Relaxed structures from a DFT study of Mn on Ir's site at the 1/2⟨110⟩ edge dislocation in Ir (Fm-3m)

They can include metastable forms and reference structures, such as a clean host or a free molecule. Learned potentials proposed many of the starting structures, and made any amorphous part.

The defect in the dipole's cell (Ir743Mn, net moment 2 μB), relaxed in PBEsol with the first 506 atoms held:
744
Lattice="42.242 0 0 0.0701 26.5451 2.3458 0 0 9.383" pbc="T T T"
Ir 19.674 1.133 0.743
Ir 2.668 1.22 0.73
Ir 16.853 1.278 0.72
Ir 5.489 1.352 0.706
Ir 8.315 1.439 0.677
Ir 11.181 1.449 0.669
Ir 14.026 1.4 0.69
Ir 28.224 7.383 0.734
Ir 30.926 7.353 0.733
Ir 33.63 7.372 0.733
Ir 36.332 7.435 0.734
Ir 25.526 7.457 0.736
Ir 39.026 7.532 0.736
Ir 22.84 7.565 0.741
Ir 41.702 7.654 0.747
Ir 22.484 0.992 0.763
Ir 39.303 0.955 0.769
Ir 42.103 1.085 0.75
Ir 20.177 7.7 0.76
Ir 2.107 7.796 0.775
Ir 17.555 7.863 0.803
Ir 4.707 7.96 0.83
Ir 7.276 8.044 0.896
Ir 9.841 8.022 0.949
Ir 12.414 8.031 0.931
Ir 14.977 8.009 0.867
Ir 6.8 3.602 1.431
Ir 9.733 3.622 1.377
Ir 12.665 3.618 1.392
Ir 26.747 3.003 1.547
Ir 23.969 3.109 1.533
Ir 37.836 3.08 1.538
Ir 21.181 3.238 1.515
Ir 40.616 3.198 1.523
Ir 1.162 3.329 1.503
Ir 18.383 3.382 1.49
Ir 3.962 3.468 1.474
Ir 15.565 3.534 1.456
Ir 24.257 9.728 1.515
Ir 37.622 9.698 1.511
Ir 40.283 9.813 1.522
Ir 0.686 9.95 1.541
Ir 21.604 9.854 1.529
Ir 29.52 2.937 1.554
Ir 32.292 2.931 1.555
Ir 35.063 2.984 1.55
Ir 18.97 10.005 1.554
Ir 3.313 10.1 1.57
Ir 5.931 10.223 1.606
Ir 13.737 10.248 1.623
Ir 16.351 10.158 1.589
Ir 8.541 10.271 1.633
Ir 11.137 10.272 1.638
Ir 0.492 16.664 1.564
Ir 19.172 16.71 1.567
Ir 3.149 16.787 1.577
Ir 16.514 16.827 1.579
Ir 5.818 16.881 1.584
Ir 8.494 16.936 1.588
Ir 11.169 16.945 1.59
Ir 13.844 16.908 1.586
Ir 8.284 5.759 2.011
Ir 11.192 5.761 1.983
Ir 14.15 5.728 2.069
Ir 17.116 5.632 2.23
Ir 5.264 5.703 2.182
Ir 30.916 5.138 2.314
Ir 25.435 5.249 2.306
Ir 28.178 5.171 2.312
Ir 33.652 5.159 2.313
Ir 36.393 5.227 2.308
Ir 39.138 5.327 2.3
Ir 22.684 5.359 2.296
Ir 41.892 5.447 2.288
Ir 19.923 5.49 2.277
Ir 2.424 5.579 2.26
Ir 41.544 12.115 2.315
Ir 20.355 12.164 2.323
Ir 1.937 12.261 2.339
Ir 21.048 25.434 2.341
Ir 40.864 25.39 2.347
Ir 1.424 25.523 2.329
Ir 4.221 25.648 2.309
Ir 18.241 25.573 2.321
Ir 7.017 25.749 2.291
Ir 15.44 25.696 2.301
Ir 9.823 25.798 2.282
Ir 12.638 25.779 2.285
Ir 17.726 12.317 2.352
Ir 4.569 12.395 2.368
Ir 15.094 12.433 2.383
Ir 7.204 12.476 2.398
Ir 9.835 12.503 2.415
Ir 12.462 12.49 2.409
Ir 1.739 18.95 2.353
Ir 17.926 18.993 2.353
Ir 4.428 19.056 2.357
Ir 7.128 19.131 2.358
Ir 15.235 19.091 2.356
Ir 9.832 19.166 2.358
Ir 12.534 19.152 2.358
Ir 6.901 1.404 3.036
Ir 12.611 1.437 3.022
Ir 9.741 1.451 3.015
Ir 23.885 0.924 3.119
Ir 37.904 0.892 3.124
Ir 40.702 1.019 3.105
Ir 21.08 1.062 3.099
Ir 1.263 1.153 3.086
Ir 18.266 1.205 3.077
Ir 4.078 1.289 3.065
Ir 15.44 1.345 3.052
Ir 26.874 7.415 3.08
Ir 29.575 7.362 3.079
Ir 32.278 7.357 3.079
Ir 34.981 7.399 3.079
Ir 24.181 7.507 3.083
Ir 37.68 7.48 3.08
Ir 21.505 7.63 3.094
Ir 40.367 7.59 3.086
Ir 0.788 7.722 3.104
Ir 18.86 7.777 3.123
Ir 3.413 7.877 3.145
Ir 0.554 14.429 3.126
Ir 19.109 14.479 3.132
Ir 3.196 14.561 3.144
Ir 16.465 14.604 3.149
Ir 0.226 21.094 3.146
Ir 19.435 21.139 3.143
Ir 2.979 21.211 3.135
Ir 5.723 21.307 3.128
Ir 13.938 21.339 3.125
Ir 16.682 21.254 3.132
Ir 8.463 21.368 3.123
Ir 11.2 21.38 3.123
Ir 16.264 7.949 3.179
Ir 5.994 8.019 3.209
Ir 13.695 8.034 3.247
Ir 5.849 14.661 3.157
Ir 8.505 14.715 3.168
Ir 11.159 14.723 3.171
Ir 13.813 14.687 3.163
Ir 8.557 8.041 3.273
Ir 11.129 8.018 3.297
Ir 8.262 3.624 3.741
Ir 11.193 3.619 3.722
Ir 19.783 3.308 3.849
Ir 2.56 3.398 3.836
Ir 5.374 3.54 3.803
Ir 16.979 3.456 3.82
Ir 14.134 3.597 3.773
Ir 30.906 2.926 3.9
Ir 28.134 2.964 3.897
Ir 33.677 2.951 3.899
Ir 36.449 3.028 3.89
Ir 25.36 3.052 3.886
Ir 39.225 3.137 3.877
Ir 22.576 3.172 3.871
Ir 42.009 3.262 3.859
Ir 22.928 9.787 3.867
Ir 38.954 9.752 3.861
Ir 20.285 9.927 3.886
Ir 41.608 9.879 3.876
Ir 2.001 10.024 3.9
Ir 17.659 10.085 3.916
Ir 4.623 10.17 3.934
Ir 1.818 16.728 3.917
Ir 4.482 16.838 3.927
Ir 17.845 16.773 3.92
Ir 7.156 16.914 3.933
Ir 9.832 16.946 3.935
Ir 12.507 16.933 3.934
Ir 15.18 16.873 3.929
Ir 40.962 23.214 3.93
Ir 1.507 23.342 3.911
Ir 20.944 23.258 3.926
Ir 18.154 23.39 3.906
Ir 4.286 23.459 3.897
Ir 7.058 23.548 3.886
Ir 15.374 23.501 3.892
Ir 9.83 23.593 3.882
Ir 12.601 23.575 3.884
Ir 15.043 10.213 3.953
Ir 7.238 10.257 3.968
Ir 9.84 10.274 3.984
Ir 12.435 10.265 3.979
Ir 9.744 5.763 4.33
Ir 6.777 5.737 4.43
Ir 12.648 5.752 4.35
Ir 15.676 5.691 4.517
Ir 24.061 5.301 4.647
Ir 37.765 5.274 4.65
Ir 21.305 5.423 4.634
Ir 40.514 5.385 4.641
Ir 1.031 5.513 4.623
Ir 3.833 5.646 4.58
Ir 18.526 5.561 4.604
Ir 5.619 25.703 4.646
Ir 14.04 25.745 4.637
Ir 8.418 25.781 4.63
Ir 11.232 25.798 4.628
Ir 29.547 5.148 4.66
Ir 32.284 5.142 4.66
Ir 26.807 5.205 4.655
Ir 35.022 5.188 4.657
Ir 40.225 12.045 4.651
Ir 21.671 12.089 4.657
Ir 0.62 12.187 4.672
Ir 19.04 12.241 4.683
Ir 3.253 12.332 4.699
Ir 5.886 12.443 4.729
Ir 16.41 12.382 4.713
Ir 13.778 12.468 4.744
Ir 0.401 18.888 4.692
Ir 19.265 18.933 4.693
Ir 3.081 19.006 4.701
Ir 16.582 19.046 4.701
Ir 5.777 19.098 4.703
Ir 13.885 19.127 4.703
Ir 8.48 19.154 4.704
Ir 11.183 19.165 4.704
Ir 39.46 25.323 4.703
Ir 22.454 25.363 4.698
Ir 19.644 25.504 4.677
Ir 42.266 25.457 4.684
Ir 2.823 25.587 4.665
Ir 16.84 25.638 4.656
Ir 8.52 12.495 4.755
Ir 11.148 12.501 4.761
Ir 19.675 1.132 5.434
Ir 42.103 1.085 5.442
Ir 2.668 1.22 5.422
Ir 16.853 1.279 5.411
Ir 5.489 1.353 5.398
Ir 8.315 1.439 5.369
Ir 11.181 1.449 5.36
Ir 14.027 1.4 5.381
Ir 28.224 7.383 5.425
Ir 30.926 7.353 5.424
Ir 33.63 7.372 5.425
Ir 36.332 7.435 5.425
Ir 25.526 7.457 5.427
Ir 39.026 7.532 5.428
Ir 22.84 7.565 5.433
Ir 41.702 7.653 5.439
Ir 22.484 0.992 5.455
Ir 39.303 0.955 5.46
Ir 20.177 7.7 5.451
Ir 2.107 7.796 5.467
Ir 17.555 7.863 5.494
Ir 4.706 7.96 5.521
Ir 20.427 14.406 5.467
Ir 41.478 14.357 5.46
Ir 1.874 14.498 5.481
Ir 17.789 14.546 5.487
Ir 4.521 14.617 5.497
Ir 7.177 14.694 5.509
Ir 9.832 14.725 5.517
Ir 12.485 14.711 5.514
Ir 15.139 14.652 5.502
Ir 1.604 21.155 5.486
Ir 18.057 21.2 5.483
Ir 4.352 21.263 5.477
Ir 7.094 21.343 5.471
Ir 15.309 21.3 5.474
Ir 9.832 21.38 5.468
Ir 12.568 21.366 5.469
Ir 7.276 8.044 5.588
Ir 9.841 8.022 5.641
Ir 12.414 8.031 5.622
Ir 14.977 8.009 5.559
Ir 15.564 3.534 6.148
Ir 6.8 3.602 6.122
Ir 9.733 3.622 6.068
Ir 12.665 3.618 6.084
Ir 29.52 2.937 6.245
Ir 32.292 2.931 6.246
Ir 26.747 3.003 6.238
Ir 35.063 2.984 6.241
Ir 23.969 3.109 6.225
Ir 37.836 3.08 6.229
Ir 21.181 3.238 6.207
Ir 40.616 3.198 6.214
Ir 1.162 3.329 6.194
Ir 18.384 3.381 6.181
Ir 3.962 3.468 6.166
Ir 24.257 9.728 6.206
Ir 37.622 9.698 6.203
Ir 40.283 9.813 6.213
Ir 0.686 9.95 6.232
Ir 21.604 9.854 6.221
Ir 18.97 10.005 6.245
Ir 2.897 23.403 6.249
Ir 16.763 23.449 6.244
Ir 5.673 23.508 6.236
Ir 13.988 23.544 6.232
Ir 8.444 23.577 6.229
Ir 11.215 23.592 6.228
Ir 3.313 10.1 6.262
Ir 5.931 10.223 6.298
Ir 13.737 10.248 6.314
Ir 16.351 10.158 6.28
Ir 8.541 10.271 6.324
Ir 11.137 10.272 6.33
Ir 0.492 16.664 6.256
Ir 19.172 16.71 6.259
Ir 3.149 16.787 6.269
Ir 16.514 16.827 6.271
Ir 5.818 16.881 6.276
Ir 8.494 16.936 6.28
Ir 11.169 16.945 6.281
Ir 13.844 16.908 6.277
Ir 0.115 23.28 6.266
Ir 19.548 23.326 6.261
Ir 8.284 5.759 6.702
Ir 11.192 5.761 6.675
Ir 14.15 5.728 6.76
Ir 17.116 5.632 6.922
Ir 5.264 5.703 6.873
Ir 30.916 5.138 7.006
Ir 25.435 5.249 6.998
Ir 28.178 5.17 7.004
Ir 33.652 5.159 7.005
Ir 36.393 5.227 7
Ir 39.138 5.327 6.992
Ir 22.684 5.359 6.987
Ir 41.892 5.447 6.98
Ir 19.923 5.49 6.968
Ir 2.424 5.579 6.952
Ir 41.544 12.115 7.006
Ir 20.355 12.164 7.015
Ir 1.936 12.261 7.031
Ir 17.726 12.317 7.043
Ir 1.739 18.95 7.044
Ir 17.926 18.993 7.044
Ir 4.428 19.056 7.048
Ir 7.128 19.131 7.049
Ir 15.235 19.091 7.048
Ir 9.832 19.166 7.05
Ir 12.534 19.152 7.049
Ir 21.048 25.434 7.033
Ir 40.864 25.39 7.039
Ir 1.424 25.523 7.02
Ir 4.221 25.648 7.001
Ir 18.241 25.573 7.013
Ir 7.017 25.749 6.983
Ir 15.441 25.696 6.992
Ir 9.823 25.798 6.973
Ir 12.638 25.779 6.977
Ir 4.569 12.395 7.059
Ir 15.094 12.433 7.075
Ir 7.204 12.476 7.089
Ir 9.835 12.503 7.106
Ir 12.462 12.49 7.101
Ir 15.44 1.345 7.743
Ir 6.901 1.405 7.728
Ir 12.611 1.437 7.714
Ir 9.741 1.451 7.706
Ir 23.885 0.924 7.811
Ir 37.904 0.892 7.816
Ir 40.702 1.019 7.797
Ir 21.08 1.062 7.791
Ir 1.264 1.153 7.778
Ir 18.266 1.205 7.769
Ir 4.078 1.289 7.756
Ir 26.874 7.415 7.772
Ir 29.575 7.362 7.77
Ir 32.278 7.357 7.77
Ir 34.981 7.399 7.771
Ir 24.181 7.507 7.775
Ir 37.68 7.48 7.772
Ir 21.505 7.63 7.786
Ir 40.367 7.59 7.777
Ir 0.788 7.722 7.796
Ir 18.86 7.777 7.815
Ir 3.413 7.877 7.837
Ir 0.554 14.429 7.817
Ir 19.109 14.479 7.824
Ir 3.196 14.561 7.835
Ir 16.465 14.604 7.841
Ir 5.849 14.661 7.849
Ir 0.226 21.094 7.838
Ir 19.435 21.139 7.835
Ir 2.979 21.211 7.827
Ir 5.723 21.307 7.819
Ir 13.938 21.339 7.817
Ir 16.682 21.254 7.824
Ir 8.463 21.368 7.815
Ir 11.2 21.38 7.814
Ir 16.264 7.949 7.87
Ir 5.994 8.019 7.9
Ir 13.695 8.034 7.938
Ir 8.505 14.715 7.86
Ir 11.159 14.723 7.863
Ir 13.813 14.687 7.855
Ir 8.558 8.041 7.964
Ir 11.129 8.018 7.988
Ir 8.262 3.625 8.433
Ir 11.194 3.619 8.413
Ir 19.783 3.308 8.541
Ir 2.56 3.398 8.527
Ir 5.374 3.54 8.494
Ir 16.979 3.456 8.511
Ir 14.134 3.597 8.465
Ir 30.906 2.926 8.592
Ir 28.134 2.964 8.589
Ir 33.677 2.951 8.591
Ir 36.449 3.028 8.582
Ir 25.359 3.052 8.578
Ir 39.225 3.137 8.568
Ir 22.576 3.172 8.562
Ir 42.009 3.262 8.551
Ir 22.928 9.787 8.558
Ir 38.954 9.752 8.553
Ir 20.285 9.927 8.577
Ir 41.608 9.879 8.567
Ir 2.001 10.024 8.591
Ir 17.659 10.085 8.608
Ir 4.623 10.17 8.625
Ir 15.043 10.213 8.644
Ir 1.818 16.728 8.609
Ir 4.482 16.838 8.619
Ir 17.845 16.773 8.612
Ir 7.156 16.914 8.624
Ir 9.832 16.946 8.627
Ir 12.507 16.933 8.625
Ir 15.18 16.873 8.62
Ir 40.962 23.214 8.622
Ir 1.507 23.342 8.603
Ir 20.944 23.258 8.617
Ir 18.154 23.39 8.598
Ir 4.286 23.459 8.588
Ir 7.058 23.548 8.577
Ir 15.374 23.501 8.583
Ir 9.83 23.593 8.574
Ir 12.601 23.575 8.575
Ir 7.238 10.257 8.659
Ir 9.84 10.274 8.675
Ir 12.435 10.265 8.671
Ir 9.744 5.764 9.022
Ir 12.648 5.752 9.041
Ir 6.776 5.737 9.122
Ir 15.676 5.691 9.209
Ir 26.807 5.205 9.347
Ir 35.022 5.188 9.348
Ir 24.061 5.301 9.339
Ir 37.765 5.274 9.342
Ir 21.305 5.423 9.326
Ir 40.515 5.385 9.332
Ir 1.031 5.513 9.315
Ir 3.833 5.646 9.271
Ir 18.526 5.561 9.295
Ir 40.225 12.045 9.342
Ir 21.671 12.089 9.349
Ir 16.84 25.638 9.348
Ir 5.619 25.703 9.337
Ir 14.04 25.745 9.329
Ir 8.418 25.781 9.322
Ir 11.232 25.798 9.319
Ir 29.547 5.148 9.351
Ir 32.284 5.142 9.352
Ir 0.62 12.187 9.363
Ir 19.04 12.241 9.374
Ir 3.253 12.332 9.39
Ir 5.886 12.443 9.421
Ir 16.41 12.382 9.404
Ir 8.52 12.495 9.446
Ir 13.777 12.468 9.436
Ir 0.401 18.888 9.384
Ir 19.265 18.933 9.385
Ir 3.081 19.006 9.393
Ir 16.582 19.046 9.392
Ir 5.777 19.098 9.395
Ir 13.885 19.127 9.395
Ir 8.48 19.154 9.395
Ir 11.183 19.165 9.395
Ir 39.46 25.323 9.395
Ir 22.454 25.363 9.389
Ir 19.644 25.504 9.369
Ir 42.266 25.457 9.375
Ir 2.823 25.587 9.356
Ir 11.148 12.501 9.452
Ir 20.427 14.406 10.159
Ir 41.478 14.357 10.152
Ir 1.874 14.498 10.172
Ir 17.789 14.546 10.179
Ir 4.521 14.617 10.188
Ir 7.177 14.694 10.201
Ir 9.832 14.725 10.209
Ir 12.485 14.711 10.206
Ir 15.139 14.652 10.194
Ir 1.604 21.155 10.178
Ir 18.057 21.2 10.175
Ir 4.352 21.263 10.168
Ir 7.094 21.343 10.162
Ir 15.309 21.3 10.166
Ir 9.832 21.38 10.16
Ir 12.568 21.366 10.161
Ir 2.897 23.403 10.941
Ir 16.763 23.449 10.936
Ir 5.673 23.508 10.928
Ir 13.988 23.544 10.924
Ir 8.444 23.577 10.92
Ir 11.215 23.592 10.92
Ir 0.115 23.28 10.957
Ir 19.548 23.326 10.952
Ir 30.897 0.718 0.809
Ir 33.706 0.746 0.803
Ir 28.088 0.76 0.801
Ir 36.505 0.833 0.787
Ir 25.287 0.86 0.783
Ir 26.924 9.634 1.507
Ir 29.598 9.581 1.502
Ir 32.273 9.575 1.502
Ir 34.949 9.616 1.505
Ir 27.06 16.298 1.479
Ir 29.669 16.256 1.461
Ir 32.239 16.251 1.459
Ir 34.848 16.277 1.475
Ir 24.442 16.412 1.516
Ir 37.467 16.376 1.51
Ir 40.092 16.523 1.543
Ir 21.816 16.568 1.547
Mn 30.959 18.501 2.147
Ir 28.445 18.48 2.177
Ir 33.475 18.471 2.171
Ir 36.075 18.523 2.242
Ir 25.843 18.553 2.25
Ir 28.289 11.822 2.273
Ir 30.942 11.797 2.266
Ir 33.596 11.809 2.272
Ir 25.635 11.899 2.286
Ir 36.253 11.874 2.283
Ir 22.99 12.018 2.302
Ir 38.903 11.981 2.296
Ir 23.248 18.717 2.307
Ir 38.666 18.674 2.302
Ir 41.307 18.822 2.337
Ir 20.603 18.867 2.339
Ir 29.528 25.073 2.415
Ir 32.392 25.067 2.417
Ir 35.228 25.131 2.394
Ir 26.691 25.155 2.389
Ir 23.865 25.29 2.363
Ir 38.052 25.254 2.367
Ir 29.637 14.026 3.028
Ir 32.261 14.02 3.026
Ir 27.006 14.075 3.049
Ir 34.892 14.056 3.044
Ir 26.688 0.803 3.138
Ir 35.105 0.782 3.142
Ir 37.527 14.148 3.075
Ir 24.373 14.182 3.081
Ir 21.743 14.331 3.109
Ir 40.16 14.285 3.102
Ir 29.49 0.731 3.152
Ir 32.304 0.724 3.153
Ir 36.884 20.834 3.227
Ir 25.014 20.866 3.217
Ir 22.201 21.005 3.165
Ir 39.701 20.964 3.169
Ir 30.949 20.708 3.427
Ir 28.018 20.775 3.391
Ir 33.87 20.759 3.403
Ir 30.935 9.573 3.847
Ir 33.611 9.589 3.849
Ir 25.75 16.345 3.841
Ir 28.364 16.268 3.808
Ir 30.955 16.259 3.792
Ir 33.544 16.256 3.805
Ir 36.158 16.317 3.836
Ir 28.26 9.601 3.85
Ir 25.589 9.676 3.856
Ir 36.286 9.652 3.853
Ir 38.779 16.448 3.873
Ir 23.13 16.489 3.878
Ir 20.497 16.642 3.904
Ir 41.411 16.595 3.9
Ir 29.498 22.891 4.046
Ir 32.403 22.886 4.049
Ir 35.338 22.933 3.993
Ir 26.569 22.959 3.986
Ir 23.744 23.114 3.951
Ir 38.165 23.076 3.956
Ir 29.682 18.492 4.477
Ir 32.235 18.494 4.469
Ir 29.615 11.8 4.614
Ir 32.27 11.794 4.612
Ir 34.925 11.836 4.621
Ir 26.962 11.855 4.624
Ir 37.579 11.922 4.635
Ir 24.311 11.954 4.639
Ir 27.119 18.496 4.565
Ir 34.799 18.477 4.558
Ir 24.542 18.629 4.627
Ir 37.375 18.59 4.62
Ir 21.925 18.795 4.673
Ir 39.987 18.75 4.669
Ir 28.107 25.099 4.748
Ir 25.278 25.217 4.72
Ir 36.64 25.187 4.725
Ir 30.959 25.065 4.767
Ir 33.814 25.084 4.752
Ir 28.322 14.042 5.381
Ir 30.949 14.007 5.373
Ir 33.575 14.03 5.378
Ir 25.689 14.12 5.411
Ir 36.21 14.093 5.405
Ir 38.844 14.213 5.435
Ir 23.058 14.254 5.441
Ir 30.897 0.718 5.5
Ir 33.707 0.747 5.495
Ir 28.087 0.761 5.493
Ir 36.505 0.834 5.479
Ir 25.287 0.861 5.474
Ir 23.603 20.936 5.532
Ir 38.297 20.898 5.537
Ir 41.089 21.03 5.5
Ir 20.814 21.075 5.497
Ir 26.477 20.812 5.634
Ir 35.403 20.79 5.653
Ir 32.39 20.746 5.787
Ir 29.508 20.753 5.784
Ir 32.249 16.248 6.146
Ir 29.659 16.253 6.148
Ir 26.924 9.633 6.198
Ir 29.598 9.58 6.194
Ir 32.273 9.574 6.193
Ir 34.949 9.616 6.197
Ir 27.055 16.294 6.17
Ir 34.853 16.273 6.166
Ir 24.439 16.41 6.207
Ir 37.469 16.374 6.202
Ir 40.094 16.522 6.234
Ir 21.815 16.567 6.239
Ir 25.151 23.038 6.313
Ir 36.757 23.005 6.318
Ir 39.566 23.146 6.287
Ir 22.343 23.187 6.283
Ir 28.014 22.905 6.361
Ir 30.952 22.895 6.404
Ir 33.887 22.892 6.368
Ir 30.959 18.498 6.832
Ir 25.829 18.548 6.941
Ir 28.395 18.482 6.878
Ir 33.524 18.473 6.872
Ir 36.089 18.518 6.933
Ir 28.288 11.822 6.963
Ir 30.942 11.795 6.956
Ir 33.597 11.809 6.962
Ir 25.635 11.898 6.977
Ir 36.253 11.873 6.974
Ir 22.99 12.019 6.993
Ir 38.903 11.981 6.988
Ir 23.238 18.715 6.999
Ir 38.676 18.673 6.993
Ir 41.311 18.822 7.029
Ir 20.599 18.867 7.031
Ir 29.524 25.073 7.106
Ir 32.396 25.067 7.108
Ir 35.227 25.129 7.085
Ir 26.693 25.152 7.08
Ir 23.864 25.29 7.054
Ir 38.052 25.255 7.059
Ir 29.635 14.023 7.72
Ir 32.263 14.017 7.718
Ir 27.004 14.074 7.74
Ir 34.893 14.055 7.736
Ir 29.491 0.732 7.844
Ir 32.304 0.725 7.845
Ir 26.687 0.805 7.83
Ir 35.107 0.784 7.833
Ir 37.527 14.147 7.767
Ir 24.373 14.181 7.772
Ir 21.743 14.331 7.801
Ir 40.161 14.285 7.794
Ir 36.876 20.835 7.923
Ir 25.021 20.867 7.913
Ir 22.201 21.006 7.856
Ir 39.701 20.964 7.86
Ir 28.016 20.782 8.08
Ir 33.872 20.767 8.092
Ir 30.95 20.745 8.152
Ir 28.26 9.601 8.542
Ir 30.935 9.574 8.538
Ir 33.612 9.59 8.54
Ir 25.59 9.678 8.548
Ir 36.286 9.654 8.546
Ir 30.954 16.245 8.492
Ir 25.749 16.344 8.536
Ir 28.359 16.264 8.506
Ir 33.549 16.252 8.503
Ir 36.159 16.316 8.531
Ir 38.78 16.447 8.565
Ir 23.129 16.489 8.57
Ir 20.497 16.642 8.596
Ir 41.411 16.595 8.592
Ir 23.744 23.113 8.643
Ir 38.165 23.076 8.647
Ir 29.493 22.896 8.742
Ir 32.409 22.891 8.745
Ir 35.336 22.937 8.685
Ir 26.572 22.962 8.678
Ir 29.689 18.48 9.218
Ir 32.231 18.479 9.212
Ir 34.798 18.483 9.246
Ir 29.616 11.8 9.305
Ir 32.269 11.794 9.304
Ir 34.923 11.84 9.315
Ir 26.963 11.859 9.317
Ir 37.579 11.923 9.327
Ir 24.311 11.954 9.331
Ir 27.121 18.502 9.253
Ir 24.542 18.628 9.317
Ir 37.375 18.589 9.311
Ir 21.926 18.795 9.364
Ir 39.987 18.751 9.36
Ir 28.107 25.103 9.442
Ir 33.814 25.088 9.445
Ir 25.278 25.218 9.411
Ir 36.64 25.188 9.416
Ir 30.959 25.066 9.457
Ir 28.319 14.038 10.073
Ir 30.949 14.019 10.062
Ir 33.578 14.026 10.069
Ir 25.689 14.122 10.103
Ir 36.21 14.095 10.098
Ir 38.844 14.214 10.126
Ir 23.058 14.255 10.133
Ir 23.604 20.935 10.222
Ir 38.297 20.897 10.227
Ir 41.089 21.03 10.192
Ir 20.815 21.075 10.189
Ir 26.497 20.818 10.333
Ir 35.386 20.796 10.352
Ir 32.405 20.745 10.48
Ir 29.492 20.752 10.475
Ir 25.153 23.037 11.004
Ir 36.755 23.004 11.009
Ir 39.565 23.146 10.979
Ir 22.343 23.187 10.974
Ir 28.016 22.913 11.06
Ir 30.952 22.884 11.098
Ir 33.886 22.9 11.068
